Relaxed crystal structures

OsB2 (Pmmn), relaxed in r2SCAN+rVV10:
{"group": "Pmmn", "origin": 2, "cell": {"a": 4.678, "b": 2.869, "c": 4.07}, "sites": [["Os", "2a", 0.25, 0.25, 0.1557], ["B", "4f", 0.0559, 0.25, 0.6388]]}

OsGe2 (C2/m), relaxed in r2SCAN+rVV10:
{"group": "C2/m", "cell": {"a": 8.976, "b": 3.1, "c": 7.69, "beta": 119.2}, "sites": [["Os", "4i", 0.1545, 0, 0.201], ["Ge", "4i", 0.3986, 0, 0.1089], ["Ge", "4i", 0.1437, 0, 0.5318]]}

OsIr2 (P-3m1), relaxed in r2SCAN+rVV10:
{"group": "P-3m1", "cell": {"a": 2.705, "c": 6.646}, "sites": [["Os", "1a", 0, 0, 0], ["Ir", "2d", "1/3", "2/3", 0.3281]]}

OsIr2 (Immm), relaxed in r2SCAN:
{"group": "Immm", "cell": {"a": 2.712, "b": 8.151, "c": 3.834}, "sites": [["Os", "2a", 0, 0, 0], ["Ir", "4g", 0, 0.3359, 0]]}

OsIr2 (Cmcm), relaxed in r2SCAN:
{"group": "Cmcm", "cell": {"a": 8.205, "b": 4.733, "c": 4.371}, "sites": [["Os", "4c", 0, 0.3342, 0.25], ["Ir", "8g", 0.3346, 0.3322, 0.25]]}

OsIr2 (Immm), relaxed in r2SCAN+rVV10:
{"group": "Immm", "cell": {"a": 2.705, "b": 8.128, "c": 3.824}, "sites": [["Os", "2a", 0, 0, 0], ["Ir", "4g", 0, 0.3358, 0]]}

OsPt2 (Immm), relaxed in r2SCAN:
{"group": "Immm", "cell": {"a": 2.768, "b": 8.227, "c": 3.895}, "sites": [["Os", "2a", 0, 0, 0], ["Pt", "4g", 0, 0.3366, 0]]}

OsAl2 (I4/mmm), relaxed in r2SCAN+rVV10:
{"group": "I4/mmm", "cell": {"a": 3.151, "c": 8.297}, "sites": [["Al", "4e", 0, 0, 0.3386], ["Os", "2a", 0, 0, 0]]}

OsIr2 (Cmcm), relaxed in r2SCAN+rVV10:
{"group": "Cmcm", "cell": {"a": 8.142, "b": 4.703, "c": 8.792}, "sites": [["Os", "4a", 0, 0, 0], ["Ir", "8e", 0.3368, 0, 0], ["Os", "4c", 0, 0.3336, 0.25], ["Ir", "8g", 0.3339, 0.3332, 0.25]]}

OsIr2 (I4/mmm), relaxed in r2SCAN+rVV10:
{"group": "I4/mmm", "cell": {"a": 2.705, "c": 11.502}, "sites": [["Os", "2a", 0, 0, 0], ["Ir", "4e", 0, 0, 0.337]]}

OsIr2 (P4/mmm), relaxed in r2SCAN+rVV10:
{"group": "P4/mmm", "cell": {"a": 3.822, "c": 11.514}, "sites": [["Os", "1a", 0, 0, 0], ["Os", "1c", 0.5, 0.5, 0], ["Os", "2g", 0, 0, 0.3326], ["Ir", "2h", 0.5, 0.5, 0.3356], ["Ir", "4i", 0, 0.5, 0.1656], ["Ir", "2e", 0, 0.5, 0.5]]}

OsIr3 (Pm-3m), relaxed in r2SCAN+rVV10:
{"group": "Pm-3m", "cell": {"a": 3.828}, "sites": [["Os", "1a", 0, 0, 0], ["Ir", "3c", 0, 0.5, 0.5]]}

OsIr2 (P3112), relaxed in r2SCAN+rVV10:
{"group": "P3_112", "cell": {"a": 4.69, "c": 6.623}, "sites": [["Os", "3a", 0.2256, 0.7744, "1/3"], ["Ir", "3a", 0.5537, 0.4463, "1/3"], ["Ir", "3a", 0.8889, 0.1111, "1/3"]]}
